Relaxed structures: amorphous Fe56B24Ta20

A learned potential made each cell by melting and quenching, and DFT then relaxed it at 0 K.

A cell of the glass, with its volume free (24 B, 56 Fe and 20 Ta atoms), relaxed in r2SCAN:
100
Lattice="10.4633 0 0 0 10.4633 0 0 0 10.4633" pbc="T T T"
Ta 9.926 8.3 0.076
B 8.169 9.844 0.059
Ta 4.721 6.425 0.221
Ta 0.244 5.188 0.603
Fe 9.828 0.681 0.674
Fe 7.488 2.651 0.695
Ta 4.917 3.566 0.698
Fe 7.095 8.088 0.749
Fe 2.158 0.16 0.843
Ta 1.908 2.658 0.777
B 1.727 8.586 0.763
Fe 6.956 0.37 1.322
B 8.581 4.599 1.315
Fe 6.755 5.66 1.382
Fe 3.036 4.934 1.491
Ta 4.821 9.293 1.576
B 0.555 9.513 1.795
Fe 2.974 7.281 1.914
Fe 9.77 2.85 1.962
Fe 4.261 1.463 2.071
B 6.162 2.235 2.329
Fe 0.628 7.387 2.294
Fe 8.954 9.48 2.276
B 5.938 7.372 2.372
B 1.556 5.602 2.682
B 2.452 1.203 2.815
Ta 8.475 6.822 2.783
Fe 0.411 0.855 2.875
Fe 7.421 3.9 2.95
Fe 2.386 9.474 2.91
B 5.902 0.586 2.971
Fe 10.032 4.89 3.017
Fe 8.016 1.512 3.202
Fe 4.65 3.684 3.302
Fe 6.665 9.189 3.445
Ta 1.901 3.436 3.475
Fe 5.816 5.683 3.582
Fe 4.379 7.789 3.85
Fe 3.248 5.631 3.996
B 2.228 7.635 3.955
B 3.611 1.952 4.124
Fe 4.312 10.414 4.052
B 8.518 8.644 4.23
Fe 0.345 8.802 4.172
Fe 9.24 0.032 4.573
Fe 5.857 1.946 4.568
B 7.733 2.985 4.745
Fe 1.841 0.891 4.804
Ta 10.017 2.687 4.792
Fe 8.497 5.124 4.876
Ta 0.722 6.043 4.85
Fe 6.948 7.181 4.975
Fe 2.595 9.129 5.44
B 2.813 7.022 5.561
Fe 3.954 3.51 5.729
Fe 6.358 4.072 5.805
Fe 4.78 6.031 5.827
Fe 5.054 8.987 5.779
Fe 7.424 9.495 5.914
B 5.954 0.435 6.149
Fe 3.927 1.109 6.124
Ta 9.292 7.644 6.136
Fe 7.943 1.511 6.158
B 8.45 3.579 6.27
Fe 1.681 2.685 6.553
Ta 0.293 10.445 6.608
Fe 10.238 4.746 6.79
Fe 1.267 7.846 6.975
Ta 2.479 5.207 7.129
Fe 6.123 7.406 7.224
Fe 5.641 2.065 7.376
B 7.183 0.287 7.525
Fe 9.901 2.492 7.503
Ta 7.835 5.608 7.464
Ta 3.74 7.699 7.734
Fe 2.967 10.269 7.661
Fe 5.402 9.884 8.035
B 10.091 8.702 8.107
Fe 7.694 3.047 8.183
Ta 5.123 4.813 8.246
Fe 3.439 2.863 8.469
Fe 10.238 6.571 8.488
Ta 7.819 8.6 8.586
Fe 9.367 0.311 8.738
Fe 1.071 3.998 8.855
B 9.45 4.612 8.909
Ta 1.355 1.326 8.975
Fe 1.34 9.211 9.071
B 5.964 2.752 9.341
B 6.567 6.674 9.253
Fe 7.203 0.981 9.374
B 5.617 8.229 9.474
Ta 2.097 6.685 9.736
B 3.143 4.522 9.785
Fe 7.113 4.53 9.818
Ta 4.462 0.976 9.949
Fe 9.636 2.799 9.965
Fe 3.509 8.966 9.965
B 6.259 9.753 10.107
Fe 8.521 6.235 10.223

A cell of the glass, with its volume free (24 B, 56 Fe and 20 Ta atoms), relaxed in r2SCAN:
100
Lattice="10.4459 0 0 0 10.4459 0 0 0 10.4459" pbc="T T T"
Fe 6.463 8.852 0.023
Ta 8.975 7.444 0.115
Fe 8.935 10.281 0.124
Fe 5.112 6.723 0.197
Fe 1.101 7.001 0.411
Fe 7.183 5.775 0.561
Fe 8.026 1.983 1.039
B 2.095 8.785 1.047
Fe 5.721 3.877 1.052
B 7.79 3.985 1.26
Fe 2.645 2.317 1.44
Fe 9.465 5.221 1.448
Fe 1.334 0.235 1.531
Ta 0.19 2.898 1.451
Fe 4.887 1.513 1.564
B 8.269 9.06 1.718
Fe 4.103 9.593 1.69
Fe 10.423 8.802 1.821
Fe 6.729 0.024 1.909
B 5.465 5.913 2.031
Fe 1.556 5.106 2.097
Fe 6.534 7.69 2.092
B 0.19 6.666 2.17
Ta 3.32 7.106 2.214
Fe 9.278 0.68 2.541
Ta 4.036 4.291 2.813
Fe 8.811 7.256 2.836
B 1.992 8.997 2.799
Fe 8.657 3.263 2.939
Fe 6.484 2.55 3.132
B 1.137 1.374 3.178
Fe 7.148 5.204 3.174
Fe 3.002 0.363 3.373
B 5.309 0.54 3.402
Fe 1.837 3.239 3.654
Fe 5.411 9.005 3.668
Fe 8.039 9.358 3.848
Fe 0.969 7.341 3.874
Ta 10.172 5.025 3.986
Fe 5.198 6.582 4.032
B 7.164 7.326 4.125
Fe 4.339 2.081 4.171
Fe 10.15 2.198 4.28
Ta 0.282 9.835 4.285
Ta 2.665 5.637 4.995
Ta 3.037 8.602 4.968
Fe 8.1 3.565 5.108
B 3.222 3.422 5.198
Ta 5.494 4.13 5.213
Fe 9.098 7.339 5.269
Fe 4.581 0.017 5.391
Ta 6.858 1.12 5.378
Ta 2.15 1.32 5.633
B 0.675 8.05 5.802
Fe 7.238 5.948 5.885
B 0.558 6.294 5.876
Fe 1.084 3.689 5.978
Ta 6.366 8.513 5.978
Fe 4.61 6.593 6.229
Fe 8.798 9.553 6.318
Ta 9.613 1.981 6.64
Fe 4.588 1.955 6.66
Fe 9.439 4.972 6.747
Fe 0.716 9.777 6.822
Fe 7.025 3.584 7.244
B 8.01 7.455 7.195
B 5.739 5.34 7.347
Fe 2.246 7.697 7.251
B 4.276 8.337 7.277
Ta 3.636 3.988 7.446
Fe 2.926 10.018 7.51
Fe 1.518 5.285 7.647
B 6.168 1.919 7.925
Ta 10.186 7.294 7.89
Fe 7.907 0.981 7.979
B 3.07 1.627 8.014
B 0.253 3.563 7.994
Ta 5.405 10.226 8.103
B 9.679 0.031 8.217
Fe 1.083 1.249 8.158
Fe 3.847 6.301 8.327
Fe 6.071 7.374 8.398
B 8.995 3.773 8.492
Fe 7.896 5.654 8.527
Fe 8.046 9.039 8.566
B 1.826 6.758 9.039
Fe 1.886 3.041 9.349
Fe 5.521 4.815 9.252
Fe 9.651 1.984 9.511
Ta 4.582 2.401 9.629
Fe 7.218 3.209 9.55
Fe 0.164 5.031 9.6
Ta 0.822 9.363 9.551
Ta 3.566 8.383 9.685
Fe 2.93 0.538 9.938
Fe 6.76 0.876 9.966
B 1.076 1.354 10.312
B 8.901 4.019 10.293
Ta 3 5.064 10.401
B 4.944 10.415 10.412

A cell of the glass, with its volume free (24 B, 56 Fe and 20 Ta atoms), relaxed in r2SCAN:
100
Lattice="10.4638 0 0 0 10.4638 0 0 0 10.4638" pbc="T T T"
Fe 10.036 0.086 0.284
Fe 3.398 1.266 0.625
B 1.166 9.042 0.623
B 1.598 0.265 0.896
Fe 9.936 7.816 1.03
Fe 7.836 0.844 1.129
Fe 3.059 4.356 1.121
Fe 4.597 6.293 1.137
Fe 7.079 7.203 1.44
Ta 1.086 2.49 1.502
Fe 9.016 3.58 1.584
Ta 6.423 4.609 1.62
B 6.944 9.351 1.561
Ta 0.617 5.445 1.671
B 8.752 9.549 1.683
Ta 3.164 9.238 1.77
B 1.336 7.847 2.049
Fe 5.411 0.34 2.089
B 2.316 0.794 2.458
Fe 8.697 5.831 2.628
Fe 2.777 6.429 2.609
Fe 9.326 1.624 2.76
Fe 6.842 2.281 2.792
Ta 4.076 2.294 2.92
B 4.441 4.893 2.941
Ta 0.416 9.9 2.862
Fe 8.172 8.151 3.128
Ta 5.338 8.393 3.158
Fe 2.457 4.057 3.527
Fe 10.442 7.16 3.509
B 5.798 3.859 3.631
Ta 7.612 10.422 3.664
Fe 7.945 4.087 4.015
Ta 6.408 6.111 4.124
Fe 1.549 1.658 4.211
Ta 10.339 3.499 4.157
Fe 2.138 8.093 4.227
Fe 3.056 10.293 4.434
Fe 3.868 6.287 4.554
Fe 5.288 0.499 4.745
B 8.264 2.103 4.651
Fe 1.381 5.62 4.806
B 9.542 5.595 4.781
B 8.628 7.102 4.768
Fe 4.412 4.102 5.005
Fe 9.285 9.095 5.005
B 0.976 9.784 5.146
Fe 9.864 0.879 5.164
B 1.814 3.397 5.584
Fe 6.586 3.309 5.722
Fe 4.371 8.276 5.702
Fe 6.797 8.528 5.661
Fe 3.546 2.145 5.83
Fe 7.317 0.725 6.133
B 2.626 7.025 6.134
Ta 0.163 7.287 6.155
Fe 8.041 5.875 6.303
B 5.461 1.722 6.515
Fe 2.92 4.972 6.538
Fe 8.904 2.775 6.59
B 0.049 9.619 6.646
Fe 0.218 4.489 6.735
Fe 2.135 8.947 6.757
Ta 1.494 0.989 6.882
Ta 5.32 5.971 6.898
Fe 8.615 8.52 7.271
Ta 4.401 10.211 7.258
Fe 4.815 3.487 7.557
B 5.55 8.242 7.609
Fe 2.116 3.276 7.855
Fe 7.543 4.269 7.922
Ta 9.321 0.567 8.005
Fe 1.57 6.182 8.042
B 0.086 2.688 8.087
Fe 3.517 7.635 8.076
Fe 6.698 2.01 8.182
Fe 9.496 6.266 8.211
Fe 6.821 9.837 8.169
Fe 7.013 7.038 8.427
B 9.537 4.092 8.462
Fe 3.718 1.712 8.635
Ta 0.446 8.676 8.833
Fe 3.442 4.909 9.105
B 4.804 6.543 9.335
Fe 5.871 4.75 9.357
Fe 2.75 9.912 9.45
Fe 1.175 1.479 9.5
B 7.733 0.822 9.607
Fe 0.825 4.314 9.721
Fe 9.308 2.476 9.838
B 0.222 6.423 9.946
Ta 8.14 8.839 9.946
B 2.585 3.02 10.008
Fe 5.667 0.662 10.108
Ta 5.215 8.615 10.241
Ta 8.536 5.415 10.301
B 6.266 6.442 10.31
Fe 7.103 2.792 10.434
Fe 4.748 3.025 10.438
Ta 2.406 7.108 10.42

A cell of the glass, with its volume free (24 B, 56 Fe and 20 Ta atoms), relaxed in r2SCAN:
100
Lattice="10.4533 0 0 0 10.4533 0 0 0 10.4533" pbc="T T T"
Ta 1.739 5.915 0.058
B 9.546 1.39 0.293
Fe 3.939 4.406 0.519
Fe 5.766 8.968 0.583
B 1.045 1.785 0.686
Ta 9.958 3.666 0.732
Fe 7.735 4.779 0.702
B 5.82 5.474 0.839
Ta 8.205 9.958 0.8
Fe 0.162 8.091 0.89
Fe 5.81 0.848 1.013
Fe 3.544 1.966 1.277
B 1.879 0.362 1.376
B 6 7.147 1.359
Fe 8.177 7.405 1.495
B 4.457 7.981 1.709
Fe 1.699 3.714 1.797
Ta 5.933 3.333 1.855
Fe 8.233 1.934 1.985
Fe 2.547 7.282 1.977
B 2.778 5.302 2.078
Fe 3.822 10.034 2.067
Fe 10.285 0.662 2.159
B 8.98 5.388 2.182
Fe 0.418 6.119 2.261
Fe 4.614 6.017 2.464
Fe 1.432 9.262 2.57
Fe 6.917 5.926 2.873
Fe 6.516 9.456 2.9
Fe 3.781 3.658 3.008
Fe 9.475 8.755 3.025
B 8.574 0.224 3.219
Ta 1.802 1.782 3.349
Fe 8.026 3.887 3.365
B 7.75 7.897 3.542
Fe 4.591 1.271 3.56
Fe 0.09 4.189 3.676
Fe 6.929 1.465 3.897
Ta 3.722 7.937 4.002
Fe 2.37 5.342 4.073
Fe 9.094 6.439 4.087
Fe 1.005 7.504 4.273
B 5.596 2.961 4.432
Fe 2.595 10.052 4.505
Ta 9.344 1.918 4.735
Fe 5.129 4.983 4.692
Fe 0.127 9.99 4.708
B 7.378 5.281 4.893
Fe 5.108 9.79 4.898
Fe 3.488 2.847 5.132
B 9.019 4.451 5.092
Ta 6.333 7.338 5.188
Ta 7.953 9.707 5.234
B 1.499 3.606 5.365
B 3.744 0.842 5.562
Fe 7.321 3.514 5.891
B 2.996 4.65 5.966
Fe 3.786 6.547 6.087
Ta 1.425 1.205 6.182
Fe 1.91 8.57 6.283
Ta 5.921 1.336 6.358
Ta 0.992 5.864 6.411
Fe 8.614 5.885 6.477
Fe 10.127 3.566 6.572
Fe 10.013 8.116 6.55
B 6.132 9.396 6.693
Fe 4.853 3.752 6.83
B 3.675 1.886 6.977
Fe 6.292 5.56 7.16
Fe 9.606 10.346 7.161
Fe 7.72 8.013 7.299
Fe 8.317 1.843 7.384
Fe 2.166 3.394 7.381
Fe 5.284 7.715 7.583
Ta 3.937 10.085 7.636
B 6.567 3.104 7.908
B 2.474 1.543 8.211
B 9.375 6.702 8.188
Fe 3.06 7.63 8.234
Fe 1.251 9.905 8.207
Ta 3.515 5.189 8.357
Ta 8.443 4.451 8.518
Fe 0.541 4.825 8.648
Ta 0.153 2.079 8.763
Fe 0.769 7.599 8.772
Fe 6.738 10.016 8.759
Ta 4.669 2.2 9.115
Fe 9.163 8.7 9.083
B 8.932 0.438 9.204
B 4.845 8.654 9.299
Fe 5.897 4.507 9.443
Ta 6.967 7.029 9.587
Ta 7.531 2.178 9.903
Fe 2.145 3.247 9.881
B 4.628 10.362 9.902
Fe 2.582 0.783 9.988
Fe 9.533 6.213 10.261
Fe 4.439 6.77 10.271
Ta 2.729 8.828 10.435
Fe 0.356 10.2 10.364
